Relaxed structures from a DFT study of interstitial H in amorphous Ga-Zn oxide (Ga:Zn = 1:1)

They can include metastable forms and reference structures, such as a clean host or a free molecule. Learned potentials proposed many of the starting structures, and made any amorphous part.

A periodic cell (Ga36HO90Zn36, charge +1), relaxed in r2SCAN:
163
Lattice="12.6973 0 0 0 12.6973 0 0 0 12.6973" pbc="T T T"
O 8.005 0.974 0.073
Zn 7.085 7.207 0.12
O 0.438 7.241 0.223
O 5.433 0.896 0.35
Zn 3.586 1.197 0.259
Zn 6.607 2.452 0.491
Ga 0.56 5.516 0.948
O 7.295 11.248 0.971
Zn 11.949 8.69 1.191
O 2.992 11.725 1.184
O 7.907 8.441 1.415
O 10.308 12.423 1.373
O 5.845 6.197 1.501
Ga 8.452 12.632 1.545
Ga 11.266 1.434 1.636
Zn 10.045 4.602 1.561
Zn 1.071 11.546 1.613
O 3.082 8.128 1.755
O 0.391 1.577 1.937
Zn 1.802 2.865 2.032
O 1.904 4.762 2.041
O 3.269 1.668 2.142
O 11.819 5.325 2.099
O 0.51 9.809 2.111
Ga 6.92 9.8 2.131
O 6.977 3.325 2.181
O 8.653 5.761 2.334
O 10.244 2.82 2.362
O 10.734 7.935 2.527
Ga 6.909 5.115 2.569
Zn 4.674 7.38 2.579
Ga 8.949 7.567 2.662
Ga 3.407 12.669 2.779
Ga 1.801 8.766 2.861
O 7.801 0.666 3.073
O 5.503 9.088 3.059
Ga 11.77 6.656 3.353
O 0.874 7.21 3.357
O 7.851 10.595 3.493
Ga 2.036 5.743 3.59
O 1.723 12.214 3.588
Ga 7.335 2.338 3.68
O 11.261 0.82 3.77
Zn 0.515 1.061 3.841
O 4.695 11.93 3.821
Zn 6.631 12.105 3.949
O 3.693 6.35 4.032
Ga 10.361 2.436 4.169
O 6.408 5.197 4.321
O 8.423 7.947 4.443
O 2.485 9.62 4.364
Zn 4.427 9.997 4.367
O 8.706 2.906 4.791
Zn 10.727 11.954 4.818
O 6 2.135 4.945
O 1.143 5.083 5.029
Ga 1.407 10.968 4.956
O 11.266 6.45 5.067
Ga 8.18 9.807 5.101
O 1.551 2.009 5.15
O 12.344 10.878 5.228
H 4.15 12.505 5.318
O 11.508 3.256 5.433
Zn 7.238 6.535 5.398
O 9.904 10.268 5.521
Zn 5.629 3.919 5.557
Ga 0.663 3.495 5.746
O 7.121 11.733 5.793
Ga 3.893 6.438 5.861
Zn 9.831 7.479 5.867
O 9.855 0.49 6.081
Zn 0.404 6.668 6.122
O 5.527 7.248 6.238
O 4.084 0.117 6.259
Zn 5.899 0.708 6.312
Zn 10.578 4.881 6.406
O 8.823 5.913 6.442
O 4.56 9.967 6.37
Ga 11.465 9.769 6.506
Zn 2.376 1.076 6.605
O 2.36 7.109 6.575
Zn 8.08 2.834 6.662
O 4.165 4.751 6.715
O 1.803 11.681 6.747
O 7.583 9.066 6.761
Zn 11 1.771 6.893
Ga 8.425 12.442 6.89
O 12.659 8.437 6.99
Ga 5.782 8.836 7.147
O 6.751 4.11 7.298
O 7.335 1.174 7.532
O 9.842 3.236 7.494
O 0.978 3.666 7.542
Ga 3.431 10.918 7.482
O 12.599 1.031 7.591
O 11.831 5.923 7.599
O 10.163 8.421 7.601
O 11.488 10.984 7.909
Ga 0.288 11.986 7.915
Zn 8.104 5.556 8.142
Zn 2.821 3.708 8.232
Ga 5.391 5.05 8.157
Ga 2.384 7.829 8.236
Ga 8.745 9.459 8.199
O 8.627 11.295 8.263
O 2.674 1.64 8.485
Ga 11.746 7.643 8.525
O 2.534 9.621 8.498
O 6.486 6.347 8.842
Zn 0.537 2.254 8.919
O 4.302 11.794 8.854
Zn 0.016 5.011 9.015
O 5.93 9.123 8.996
O 3.89 7.025 9.067
Ga 9.732 3.275 9.317
O 4.33 4.255 9.435
O 1.154 7.017 9.402
Zn 7.056 1.182 9.481
Ga 3.717 0.636 9.641
O 8.897 4.847 9.717
O 0.725 11.747 9.713
Zn 11.122 10.555 9.774
O 11.516 3.442 9.877
O 1.663 4.372 9.891
Ga 5.508 7.518 9.872
O 12.264 9.025 9.911
Zn 5.574 10.769 9.932
O 5.238 1.613 10.041
O 8.827 1.836 9.954
O 9.175 9.535 10.024
Zn 1.365 9.872 10.039
O 11.231 6.579 10.175
Zn 8.662 11.457 10.213
Zn 2.772 5.962 10.273
O 6.95 12.137 10.532
O 0.755 1.857 10.828
Ga 4.864 3.211 10.865
Ga 9.759 5.808 11.016
O 10.367 11.986 10.995
Zn 0.011 7.478 11.073
Ga 0.972 0.097 11.203
O 2.884 12.671 11.3
Ga 1.728 3.361 11.386
Zn 9.511 1.158 11.583
O 5.578 7.294 11.646
Ga 11.561 3.367 11.749
Zn 9.542 8.715 11.728
O 2.335 9.571 11.705
O 3.343 2.826 11.904
O 8.752 7.046 11.859
O 5.131 10.824 11.85
O 5.926 3.974 12.101
O 2.989 6.013 12.16
Ga 3.382 10.962 12.244
O 10.288 4.584 12.301
Ga 6.36 12.221 12.331
O 11.074 1.792 12.491
O 0.435 4.062 12.491
Zn 4.841 5.601 12.551
Zn 2.554 7.843 12.64
Ga 11.068 11.483 12.637
O 0.158 11.988 12.636
O 10.843 9.679 12.673

A periodic cell (Ga36HO90Zn36, charge +1), relaxed in HSE06:
163
Lattice="12.6973 0 0 0 12.6973 0 0 0 12.6973" pbc="T T T"
O 8.001 0.963 0.079
Zn 7.107 7.226 0.112
O 0.438 7.228 0.22
O 5.437 0.892 0.33
Zn 3.596 1.202 0.256
Zn 6.599 2.453 0.49
Ga 0.562 5.511 0.949
O 7.285 11.249 1.002
Zn 11.94 8.683 1.191
O 2.995 11.727 1.175
O 7.904 8.441 1.442
O 10.298 12.433 1.369
O 5.853 6.202 1.493
Ga 11.264 1.442 1.643
Zn 10.053 4.587 1.562
Zn 1.085 11.504 1.595
Ga 8.443 12.64 1.552
O 3.073 8.121 1.772
O 0.374 1.621 1.958
Zn 1.814 2.871 2.044
O 1.903 4.77 2.046
O 3.266 1.661 2.136
O 11.825 5.32 2.097
O 0.511 9.786 2.115
O 6.966 3.319 2.186
Ga 6.919 9.797 2.152
O 8.649 5.744 2.308
O 10.237 2.813 2.375
O 10.74 7.91 2.528
Ga 6.905 5.11 2.553
Zn 4.675 7.376 2.58
Ga 8.961 7.535 2.639
Ga 3.396 12.667 2.775
Ga 1.795 8.751 2.877
O 7.778 0.663 3.073
O 5.493 9.091 3.056
Ga 11.781 6.639 3.356
O 0.876 7.198 3.377
O 7.824 10.574 3.546
Ga 2.042 5.736 3.598
O 1.713 12.209 3.575
Ga 7.317 2.334 3.684
O 11.247 0.812 3.773
Zn 0.502 1.05 3.836
O 4.676 11.935 3.82
O 3.693 6.346 4.041
Zn 6.622 12.102 3.976
Ga 10.349 2.42 4.176
O 6.41 5.209 4.301
O 8.46 7.885 4.434
O 2.474 9.626 4.364
Zn 4.417 10.01 4.361
O 8.694 2.885 4.793
Zn 10.722 11.946 4.831
O 5.974 2.168 4.936
O 1.153 5.062 5.03
Ga 1.409 10.977 4.952
O 11.285 6.418 5.064
Ga 8.251 9.691 5.059
O 1.53 2 5.152
O 12.353 10.884 5.231
H 4.156 12.518 5.322
O 11.499 3.238 5.438
Zn 7.25 6.499 5.416
Zn 5.608 3.947 5.536
O 9.934 10.223 5.501
Ga 0.652 3.484 5.747
O 7.029 11.86 5.829
Ga 3.902 6.457 5.864
Zn 9.869 7.432 5.889
O 9.838 0.477 6.079
Zn 0.415 6.653 6.126
O 5.539 7.262 6.237
O 4.07 0.133 6.255
Zn 5.877 0.768 6.327
Zn 10.588 4.858 6.424
O 4.551 9.966 6.37
O 8.832 5.899 6.465
Ga 11.492 9.763 6.499
Zn 2.373 1.074 6.599
O 2.37 7.116 6.577
Zn 8.077 2.862 6.669
O 4.163 4.771 6.713
O 7.593 9.105 6.736
O 1.801 11.675 6.749
Zn 10.984 1.751 6.896
Ga 8.378 12.485 6.883
O 12.66 8.424 6.987
Ga 5.794 8.857 7.131
O 6.743 4.143 7.274
O 9.844 3.226 7.513
O 0.97 3.656 7.54
Ga 3.429 10.914 7.483
O 12.58 1.018 7.608
O 7.331 1.227 7.563
O 11.834 5.925 7.603
O 10.173 8.418 7.595
O 11.503 10.97 7.901
Ga 0.292 11.982 7.917
Zn 2.815 3.706 8.233
Ga 5.384 5.055 8.151
Zn 8.095 5.557 8.164
Ga 2.389 7.83 8.237
Ga 8.781 9.497 8.155
O 8.639 11.322 8.234
O 2.67 1.638 8.485
Ga 11.757 7.644 8.526
O 2.524 9.62 8.493
O 6.475 6.348 8.838
Zn 0.54 2.245 8.916
O 4.287 11.791 8.856
Zn 0.006 5.004 9.02
O 5.925 9.129 8.978
O 3.889 7.034 9.071
Ga 9.733 3.276 9.333
O 4.333 4.25 9.424
O 1.159 7.021 9.4
Zn 7.056 1.197 9.504
Ga 3.712 0.634 9.639
O 8.907 4.851 9.727
O 0.704 11.739 9.722
Zn 11.144 10.567 9.771
O 11.514 3.444 9.888
O 1.666 4.369 9.885
Ga 5.51 7.529 9.858
O 12.264 9.018 9.914
Zn 5.58 10.779 9.923
O 5.224 1.614 10.038
O 8.828 1.852 9.987
O 9.185 9.557 9.984
Zn 1.37 9.867 10.042
O 11.23 6.578 10.174
Zn 8.673 11.475 10.18
Zn 2.77 5.964 10.269
O 6.96 12.136 10.54
O 0.752 1.849 10.827
Ga 4.85 3.209 10.859
Ga 9.766 5.808 11.024
O 10.366 11.984 11.004
Zn 0.016 7.464 11.068
Ga 0.967 0.092 11.205
O 2.874 12.666 11.29
Ga 1.721 3.353 11.372
Zn 9.515 1.156 11.603
O 5.613 7.305 11.627
Zn 9.571 8.73 11.667
O 2.343 9.579 11.71
Ga 11.566 3.371 11.755
O 5.135 10.829 11.844
O 3.332 2.822 11.893
O 8.788 7.063 11.869
O 5.916 3.965 12.087
O 3.014 6.035 12.146
Ga 3.39 10.97 12.236
O 10.295 4.585 12.302
Ga 6.368 12.211 12.337
O 11.075 1.805 12.503
O 0.442 4.071 12.476
Zn 4.865 5.618 12.535
Ga 11.063 11.485 12.645
O 0.15 11.997 12.644
Zn 2.557 7.85 12.657
O 10.844 9.684 12.672

A periodic cell (Ga36O90Zn36), relaxed in r2SCAN:
162
Lattice="12.6973 0 0 0 12.6973 0 0 0 12.6973" pbc="T T T"
O 10.846 9.695 0.012
O 8.008 0.992 0.113
Zn 7.098 7.204 0.147
O 5.423 0.942 0.328
Zn 3.561 1.195 0.326
O 0.441 7.261 0.254
Zn 6.612 2.473 0.507
Ga 0.555 5.536 0.979
O 7.295 11.261 0.988
Zn 11.961 8.716 1.228
O 2.98 11.812 1.199
O 7.909 8.451 1.424
O 10.317 12.431 1.41
O 5.841 6.203 1.534
Zn 10.05 4.621 1.596
Ga 8.462 12.629 1.57
Ga 11.265 1.446 1.666
Zn 1.079 11.591 1.663
O 3.094 8.147 1.792
O 0.39 1.597 1.977
Zn 1.813 2.877 2.081
O 1.898 4.779 2.075
O 11.818 5.357 2.135
O 0.543 9.828 2.118
O 3.287 1.694 2.22
O 6.977 3.333 2.207
Ga 6.921 9.809 2.158
O 10.258 2.839 2.4
O 8.651 5.78 2.36
Ga 6.909 5.124 2.6
Zn 4.684 7.401 2.628
O 10.733 7.959 2.553
Ga 8.944 7.594 2.694
Ga 1.821 8.797 2.908
Ga 3.444 12.688 2.858
O 7.851 0.681 3.109
O 5.545 9.073 3.135
Ga 11.771 6.688 3.392
O 0.881 7.236 3.397
O 7.94 10.589 3.463
Ga 2.029 5.757 3.629
O 1.738 12.234 3.623
Ga 7.33 2.339 3.702
O 4.816 11.869 3.668
O 11.264 0.828 3.818
Zn 0.52 1.07 3.885
Zn 6.687 12.091 3.942
O 3.696 6.344 4.066
Ga 10.354 2.438 4.205
O 6.413 5.186 4.356
O 2.509 9.661 4.396
Zn 4.464 10.071 4.428
O 8.407 7.959 4.468
O 8.694 2.912 4.819
Zn 10.721 11.939 4.85
O 5.997 2.115 4.969
Ga 1.414 10.995 5.008
O 1.121 5.077 5.052
O 11.254 6.475 5.099
Ga 8.158 9.847 5.136
O 1.538 2.014 5.212
O 12.334 10.834 5.185
Zn 7.236 6.549 5.418
O 11.486 3.265 5.481
Zn 5.631 3.905 5.588
O 9.904 10.242 5.56
Ga 0.643 3.495 5.8
O 7.17 11.581 5.767
Ga 3.903 6.433 5.897
Zn 9.814 7.508 5.905
O 9.803 0.474 6.092
Zn 5.741 0.616 6.244
Zn 0.402 6.659 6.159
O 5.54 7.215 6.299
Zn 10.554 4.891 6.436
O 4.59 9.929 6.41
O 8.815 5.926 6.471
Ga 11.485 9.766 6.518
O 4.033 12.682 6.479
Zn 2.474 1.055 6.583
O 2.365 7.094 6.602
Zn 8.029 2.763 6.681
O 4.162 4.733 6.741
O 7.612 9.008 6.804
O 1.72 11.706 6.77
Zn 10.929 1.763 6.93
Ga 8.378 12.401 6.898
O 12.682 8.439 7.008
Ga 5.803 8.82 7.193
O 6.745 4.08 7.337
Ga 3.516 11.068 7.441
O 7.239 1.097 7.485
O 9.779 3.234 7.518
O 0.958 3.684 7.59
O 11.823 5.924 7.626
O 10.191 8.415 7.649
O 12.492 1.049 7.679
O 11.484 10.983 7.917
Ga 0.268 12.016 7.944
Ga 5.381 5.017 8.189
Zn 8.09 5.545 8.161
Ga 2.397 7.906 8.226
Ga 8.762 9.444 8.232
Zn 2.796 3.707 8.281
O 8.61 11.282 8.293
O 2.546 9.697 8.448
O 2.618 1.651 8.55
Ga 11.793 7.655 8.556
Zn 0.548 2.241 8.95
O 6.47 6.303 8.894
O 5.982 9.104 9.047
O 4.261 11.733 9.023
Zn 12.663 5 9.062
O 3.878 7.075 9.098
Ga 9.696 3.272 9.343
Zn 7.013 1.141 9.45
O 1.156 7.078 9.393
O 4.299 4.265 9.477
Ga 3.704 0.637 9.661
O 8.901 4.866 9.745
Zn 11.141 10.582 9.795
O 0.669 11.769 9.759
O 11.476 3.443 9.909
O 1.634 4.413 9.939
Ga 5.509 7.506 9.902
O 12.28 9.052 9.94
O 5.221 1.632 10.044
O 8.777 1.828 9.957
Zn 1.408 9.913 10.01
Zn 5.566 10.722 10.01
O 9.192 9.538 10.06
O 11.276 6.565 10.216
Zn 8.649 11.444 10.243
Zn 2.742 6.012 10.281
O 6.941 12.133 10.569
O 0.72 1.891 10.881
Ga 4.843 3.208 10.905
Ga 9.784 5.814 11.041
O 10.352 11.998 11.027
Zn 0.04 7.52 11.099
Ga 0.955 0.123 11.239
O 2.857 0.005 11.337
Ga 1.721 3.385 11.422
Zn 9.486 1.162 11.588
O 5.59 7.298 11.678
O 2.333 9.599 11.717
Ga 11.557 3.363 11.778
Zn 9.55 8.726 11.766
O 8.77 7.05 11.883
O 5.121 10.826 11.929
O 3.326 2.838 11.96
O 5.913 3.991 12.123
O 2.985 6.051 12.172
O 10.286 4.587 12.336
Ga 3.362 11.002 12.273
Ga 6.347 12.237 12.365
O 11.044 1.797 12.522
O 0.422 4.076 12.531
Zn 4.831 5.621 12.577
Zn 2.557 7.881 12.675
Ga 11.069 11.5 12.664
O 0.15 12.018 12.681

A periodic cell (Ga36HO90Zn36, charge -1), relaxed in r2SCAN:
163
Lattice="12.6973 0 0 0 12.6973 0 0 0 12.6973" pbc="T T T"
Zn 4.747 5.586 0.004
Zn 2.581 7.871 0.015
O 8.208 1.395 0.058
O 0.438 7.289 0.244
Zn 6.784 7.539 0.16
O 5.538 1.035 0.261
Zn 6.734 2.616 0.454
O 7.578 11.478 0.668
Zn 3.724 1.064 0.802
Ga 0.742 5.54 0.919
O 2.996 11.954 0.937
O 8.526 8.673 1.216
Zn 12.008 8.765 1.223
O 5.821 8.984 1.177
O 10.382 12.576 1.334
Ga 8.533 0.226 1.411
Ga 11.364 1.563 1.494
Zn 10.09 4.699 1.597
O 5.822 6.254 1.578
Ga 7.24 9.928 1.669
Zn 1.279 11.626 1.667
O 3.06 8.129 1.86
O 0.442 1.6 1.988
O 1.93 4.72 2.141
O 11.909 5.363 2.052
O 7.047 3.428 2.185
O 0.574 9.908 2.154
Zn 1.907 2.83 2.289
O 10.338 2.876 2.347
O 8.699 5.863 2.37
Zn 4.867 7.844 2.462
O 3.399 1.699 2.627
Ga 6.934 5.217 2.607
Ga 9.076 7.667 2.648
O 10.881 7.987 2.624
Ga 1.784 8.794 2.949
O 7.77 0.691 3.001
O 7.662 10.46 3.347
Ga 11.84 6.615 3.379
O 0.914 7.22 3.448
O 4.763 11.66 3.53
Ga 7.333 2.375 3.644
Ga 2.076 5.74 3.67
O 1.751 12.241 3.742
Ga 3.536 0.306 3.814
Zn 6.606 12.047 3.78
O 11.204 0.808 3.895
Zn 0.419 0.994 3.88
H 5.248 8.646 3.939
Ga 10.374 2.457 4.144
O 3.721 6.188 4.19
O 6.493 5.176 4.378
O 8.373 7.982 4.395
Zn 4.381 9.962 4.422
O 2.417 9.613 4.49
O 8.713 2.868 4.775
O 6.012 2.196 4.906
Zn 10.636 11.966 4.909
O 1.017 5.107 5.036
O 1.441 2.046 5.133
O 11.192 6.427 5.065
Ga 8.072 9.849 5.052
Ga 1.361 10.976 5.056
Zn 7.171 6.61 5.413
O 9.85 10.218 5.44
O 12.302 10.96 5.39
O 11.445 3.268 5.472
Zn 5.605 3.962 5.584
O 7.151 11.57 5.635
O 3.849 0.441 5.656
Ga 0.589 3.519 5.772
Zn 9.758 7.504 5.822
Ga 3.833 6.368 5.987
O 9.724 0.44 6.205
Zn 5.633 0.7 6.16
Zn 0.32 6.671 6.155
Zn 10.495 4.895 6.407
O 5.472 7.17 6.368
O 4.498 9.941 6.436
O 8.758 5.951 6.455
Ga 11.352 9.751 6.538
Zn 2.298 1.076 6.584
Zn 7.999 2.732 6.622
O 2.278 7.033 6.689
O 4.132 4.663 6.848
O 7.533 9.013 6.758
Zn 10.906 1.756 6.899
O 1.781 11.636 6.872
Ga 8.243 12.366 6.884
O 12.542 8.412 7.012
Ga 5.739 8.801 7.166
O 7.085 1.075 7.413
O 6.725 4.029 7.36
O 9.747 3.246 7.462
O 12.52 0.999 7.587
O 0.946 3.663 7.572
O 10.054 8.408 7.61
Ga 3.311 10.728 7.581
O 11.75 5.902 7.652
O 11.317 10.958 7.945
Ga 0.146 11.935 7.922
Zn 8.011 5.547 8.121
Zn 2.819 3.651 8.293
Ga 5.362 4.887 8.307
Ga 8.645 9.418 8.269
O 8.392 11.238 8.285
O 2.65 1.61 8.424
Ga 2.28 7.675 8.381
Ga 11.578 7.608 8.559
O 2.477 9.479 8.627
O 4.394 11.819 8.602
Zn 0.52 2.216 8.904
O 6.402 6.259 8.921
Zn 0.099 4.989 8.987
O 5.866 9.06 9.024
O 3.772 6.88 9.172
Ga 9.696 3.335 9.283
Zn 7.002 1.228 9.399
Ga 3.704 0.562 9.528
O 1.062 6.826 9.528
O 4.293 4.13 9.592
O 8.787 4.847 9.723
O 0.468 11.627 9.744
O 8.82 1.822 9.812
Zn 5.638 10.828 9.796
O 11.469 3.535 9.865
Ga 5.397 7.45 9.896
O 12.251 8.949 9.88
Zn 11.105 10.489 9.857
O 5.176 1.555 10.043
O 1.687 4.212 9.974
O 9.167 9.553 10.094
Zn 1.291 9.831 10.134
O 10.986 6.702 10.228
Zn 8.679 11.475 10.227
Zn 2.721 5.831 10.461
O 6.981 12.227 10.476
O 0.721 1.75 10.764
O 2.802 12.433 10.943
Ga 9.487 5.936 11.025
O 10.353 12.039 11.036
Ga 4.717 3.027 11.057
Zn 12.546 7.438 11.131
Ga 0.965 0.006 11.167
Zn 9.605 1.224 11.449
Ga 1.664 3.174 11.479
Ga 11.466 3.618 11.729
O 5.28 7.214 11.65
O 8.367 7.172 11.708
O 2.357 9.53 11.72
O 5.124 10.922 11.685
Zn 9.379 8.762 11.974
O 3.228 2.579 12.141
Ga 3.375 10.995 12.138
O 5.77 3.981 12.162
Ga 6.295 12.277 12.223
O 10.168 4.77 12.318
O 11.118 1.97 12.4
O 2.807 5.936 12.375
O 0.403 4.111 12.459
O 10.953 9.698 12.594
Ga 11.11 11.514 12.661
O 0.187 12.029 12.684

A periodic cell (Ga36HO90Zn36, charge -1), relaxed in HSE06:
163
Lattice="12.6973 0 0 0 12.6973 0 0 0 12.6973" pbc="T T T"
Zn 2.563 7.867 0.032
O 8.216 1.407 0.068
Zn 6.81 7.538 0.148
O 0.432 7.272 0.249
O 5.545 1.027 0.254
Zn 6.732 2.618 0.457
O 7.58 11.485 0.667
Zn 3.738 1.058 0.808
Ga 0.701 5.532 0.938
O 2.994 11.952 0.928
O 5.853 8.996 1.149
O 8.545 8.676 1.221
Zn 12.004 8.772 1.235
O 10.377 12.587 1.333
Ga 8.529 0.233 1.409
Ga 11.359 1.571 1.495
Zn 10.075 4.697 1.598
O 5.837 6.261 1.57
Ga 7.265 9.93 1.66
Zn 1.284 11.609 1.659
O 3.063 8.151 1.867
O 0.428 1.621 1.998
O 1.907 4.727 2.141
O 11.889 5.367 2.068
O 7.042 3.434 2.191
O 0.583 9.899 2.163
Zn 1.909 2.834 2.288
O 10.339 2.874 2.355
O 8.694 5.87 2.369
Zn 4.883 7.871 2.418
O 3.394 1.697 2.627
Ga 6.933 5.223 2.604
O 10.882 7.982 2.632
Ga 9.081 7.667 2.652
O 7.752 0.694 2.988
Ga 1.786 8.788 2.963
O 7.663 10.449 3.343
Ga 11.84 6.619 3.392
O 0.917 7.213 3.447
O 4.76 11.676 3.548
Ga 7.329 2.374 3.639
Ga 2.065 5.728 3.678
Ga 3.531 0.315 3.821
Zn 6.612 12.034 3.778
O 1.752 12.245 3.752
O 11.2 0.805 3.904
Zn 0.415 0.994 3.876
H 5.25 8.653 3.928
Ga 10.372 2.45 4.146
O 3.708 6.138 4.21
O 6.499 5.188 4.37
O 8.375 7.985 4.393
Zn 4.373 9.974 4.429
O 2.409 9.617 4.497
O 8.709 2.845 4.771
O 6.008 2.21 4.897
Zn 10.64 11.959 4.921
O 0.992 5.1 5.031
Ga 8.085 9.848 5.049
O 1.421 2.05 5.14
O 11.19 6.436 5.07
Ga 1.359 10.981 5.058
Zn 7.171 6.617 5.413
O 9.865 10.194 5.441
O 12.306 10.953 5.393
O 11.434 3.262 5.477
Zn 5.598 3.98 5.565
O 7.176 11.553 5.623
O 3.842 0.47 5.656
Ga 0.574 3.519 5.777
Zn 9.752 7.505 5.827
Ga 3.83 6.37 5.992
O 9.723 0.43 6.213
Zn 5.618 0.747 6.164
Zn 0.315 6.668 6.163
Zn 10.49 4.898 6.411
O 5.463 7.187 6.355
O 4.5 9.949 6.444
O 8.755 5.953 6.46
Ga 11.365 9.75 6.544
Zn 2.284 1.075 6.584
Zn 8.003 2.731 6.621
O 2.278 7.027 6.693
O 4.135 4.667 6.849
O 7.538 9.017 6.763
Zn 10.901 1.75 6.902
O 1.778 11.632 6.876
Ga 8.236 12.364 6.878
O 12.54 8.409 7.021
Ga 5.744 8.807 7.161
O 7.082 1.068 7.409
O 6.721 4.021 7.351
O 9.744 3.241 7.472
O 12.514 0.994 7.602
O 0.944 3.661 7.571
O 10.063 8.41 7.615
Ga 3.305 10.72 7.584
O 11.749 5.904 7.654
O 11.33 10.953 7.947
Ga 0.149 11.937 7.932
Zn 8.005 5.533 8.124
Zn 2.821 3.65 8.291
Ga 5.364 4.872 8.299
Ga 8.664 9.429 8.257
O 8.403 11.243 8.277
O 2.649 1.607 8.426
Ga 2.277 7.671 8.38
Ga 11.582 7.608 8.561
O 2.464 9.473 8.618
O 4.371 11.811 8.613
Zn 0.536 2.212 8.905
O 6.389 6.255 8.893
Zn 0.094 4.984 8.986
O 5.849 9.058 9.015
O 3.766 6.887 9.173
Ga 9.693 3.334 9.289
Zn 7 1.22 9.401
Ga 3.696 0.559 9.532
O 1.064 6.82 9.525
O 4.302 4.12 9.583
O 8.795 4.849 9.725
O 0.466 11.629 9.75
O 8.815 1.831 9.823
Zn 5.625 10.821 9.799
O 11.462 3.536 9.871
Ga 5.397 7.444 9.877
O 12.254 8.942 9.887
Zn 11.109 10.484 9.856
O 5.166 1.551 10.038
O 1.692 4.205 9.97
O 9.171 9.559 10.083
Zn 1.293 9.831 10.132
O 10.995 6.695 10.225
Zn 8.679 11.475 10.218
Zn 2.719 5.829 10.455
O 6.978 12.217 10.479
O 0.723 1.752 10.771
O 2.791 12.433 10.941
Ga 9.502 5.93 11.024
O 10.346 12.037 11.045
Ga 4.712 3.022 11.051
Zn 12.555 7.422 11.126
Ga 0.96 0.01 11.17
Zn 9.606 1.226 11.456
Ga 1.665 3.176 11.476
O 5.332 7.203 11.625
Ga 11.471 3.616 11.729
O 8.406 7.171 11.717
O 2.354 9.531 11.722
O 5.112 10.93 11.682
Zn 9.395 8.771 11.966
O 3.225 2.577 12.132
O 5.769 3.968 12.149
Ga 3.367 10.996 12.133
Ga 6.291 12.267 12.221
O 10.179 4.767 12.318
O 11.12 1.977 12.405
O 2.843 5.952 12.357
O 0.406 4.121 12.45
O 10.959 9.712 12.604
Zn 4.775 5.595 12.681
Ga 11.108 11.524 12.665
O 0.182 12.037 12.686
